Relaxed crystal structures

ThSn2O6 (P-31m), relaxed in r2SCAN:
{"group": "P-31m", "cell": {"a": 5.365, "c": 5.023}, "sites": [["Th", "1a", 0, 0, 0], ["Sn", "2d", "1/3", "2/3", 0.5], ["O", "6k", 0.3545, 0, 0.2756]]}

SnO2 (C2/m), relaxed in r2SCAN:
{"group": "C2/m", "cell": {"a": 14.907, "b": 3.197, "c": 4.831, "beta": 87.2}, "sites": [["Sn", "2a", 0, 0, 0], ["Sn", "4i", 0.3422, 0, 0.5261], ["O", "4i", 0.9042, 0, 0.3197], ["O", "4i", 0.4367, 0, 0.8202], ["O", "4i", 0.2269, 0, 0.2909]]}

TiSn2O6 (Cm), relaxed in r2SCAN:
{"group": "Cm", "cell": {"a": 14.68, "b": 3.118, "c": 4.843, "beta": 87.73}, "sites": [["Sn", "2a", 0, 0, 0], ["Ti", "2a", 0.3469, 0, 0.5245], ["Sn", "2a", 0.6622, 0, 0.4763], ["O", "2a", 0.904, 0, 0.3162], ["O", "2a", 0.1, 0, 0.6863], ["O", "2a", 0.4371, 0, 0.8049], ["O", "2a", 0.5667, 0, 0.1793], ["O", "2a", 0.2339, 0, 0.301], ["O", "2a", 0.7851, 0, 0.6944]]}

SnO2 (I4/m), relaxed in r2SCAN:
{"group": "I4/m", "cell": {"a": 10.655, "c": 3.19}, "sites": [["Sn", "8h", 0.3495, 0.1661, 0], ["O", "8h", 0.1567, 0.2096, 0], ["O", "8h", 0.5412, 0.1598, 0]]}

PbSn2O6 (Cm), relaxed in r2SCAN:
{"group": "Cm", "cell": {"a": 15.217, "b": 3.252, "c": 4.877, "beta": 86.88}, "sites": [["Sn", "2a", 0, 0, 0], ["Pb", "2a", 0.3386, 0, 0.5277], ["Sn", "2a", 0.6524, 0, 0.4718], ["O", "2a", 0.9045, 0, 0.3138], ["O", "2a", 0.0921, 0, 0.6787], ["O", "2a", 0.4373, 0, 0.831], ["O", "2a", 0.5604, 0, 0.18], ["O", "2a", 0.2177, 0, 0.2879], ["O", "2a", 0.7632, 0, 0.7155]]}
